Relaxed structures from a DFT study of the gas-phase ligand exchange GaF3 + Al(CH3)3 → Ga(CH3)F2 + Al(CH3)2F

They can include metastable forms and fragments. Learned potentials proposed many of the starting structures.

A free molecule (1 C, 2 F, 1 Ga and 3 H atoms, singlet), relaxed in ωB97X-D3(BJ):
7
pbc="F F F"
Ga -0.591 -0.128 -0.772
C 0.566 0.117 0.757
H 0.071 -0.227 1.675
H 0.82 1.183 0.859
H 1.501 -0.444 0.609
F -2.266 -0.633 -0.694
F -0.1 0.132 -2.434

The products' complex (1 Al, 3 C, 3 F, 1 Ga and 9 H atoms, singlet), relaxed in ωB97X-D3(BJ):
17
pbc="F F F"
Ga -0.873 -1.512 -0.689
F 0.238 -0.044 -1.283
F -2.388 -1.229 -1.517
F -0.963 -0.308 0.823
Al 0.061 1.066 0.168
C 0.078 -3.156 -0.344
H -0.526 -3.818 0.294
H 1.025 -2.934 0.168
H 0.294 -3.68 -1.286
C -1.073 2.567 -0.294
H -1.973 2.238 -0.841
H -0.546 3.295 -0.935
H -1.413 3.115 0.602
C 1.749 1.092 1.131
H 2.504 1.703 0.608
H 1.633 1.523 2.141
H 2.175 0.082 1.255
